Relaxed crystal structures

CaWO4 (I-42m), relaxed in HSE06:
{"group": "I-42m", "cell": {"a": 5.207, "c": 6.468}, "sites": [["Ca", "2b", 0, 0, 0.5], ["W", "2a", 0, 0, 0], ["O", "8i", 0.196, 0.196, 0.1591]]}

Ca2MgWO6 (I4/m), relaxed in HSE06:
{"group": "I4/m", "cell": {"a": 5.437, "c": 7.836}, "sites": [["Ca", "4d", 0, 0.5, 0.25], ["Mg", "2b", 0, 0, 0.5], ["W", "2a", 0, 0, 0], ["O", "4e", 0, 0, 0.2427], ["O", "8h", 0.3032, 0.176, 0]]}

Ca2BeWO6 (I4/m), relaxed in HSE06:
{"group": "I4/m", "cell": {"a": 5.234, "c": 7.582}, "sites": [["Ca", "4d", 0, 0.5, 0.25], ["Be", "2b", 0, 0, 0.5], ["W", "2a", 0, 0, 0], ["O", "4e", 0, 0, 0.2513], ["O", "8h", 0.2984, 0.2076, 0]]}

CaW2O7 (P312), relaxed in HSE06:
{"group": "P312", "cell": {"a": 5.83, "c": 7.911}, "sites": [["Ca", "1a", 0, 0, 0], ["W", "2h", "1/3", "2/3", 0.2622], ["O", "1d", "1/3", "2/3", 0.5], ["O", "6l", 0.2527, 0.3558, 0.1851]]}

CaWO4 (F-43m), relaxed in HSE06:
{"group": "F-43m", "cell": {"a": 9.213}, "sites": [["Ca", "4a", 0, 0, 0], ["W", "4c", 0.25, 0.25, 0.25], ["O", "16e", 0.1392, 0.1392, 0.1392]]}

Ca2ZnWO6 (I4/m), relaxed in HSE06:
{"group": "I4/m", "cell": {"a": 5.472, "c": 7.854}, "sites": [["Ca", "4d", 0, 0.5, 0.25], ["Zn", "2b", 0, 0, 0.5], ["W", "2a", 0, 0, 0], ["O", "4e", 0, 0, 0.2418], ["O", "8h", 0.3042, 0.1698, 0]]}

CaW2O7 (R-3m), relaxed in HSE06:
{"group": "R-3m", "cell": {"a": 6.169, "c": 22.826}, "sites": [["Ca", "3a", 0, 0, 0], ["W", "6c", 0, 0, 0.4177], ["O", "3b", 0, 0, 0.5], ["O", "18h", 0.153, 0.847, 0.6082]]}

CaWO4 (I41/amd), relaxed in HSE06:
{"group": "I4_1/amd", "origin": 2, "cell": {"a": 7.387, "c": 6.683}, "sites": [["Ca", "4a", 0, 0.75, 0.125], ["W", "4b", 0, 0.25, 0.375], ["O", "16h", 0, 0.0609, 0.2123]]}
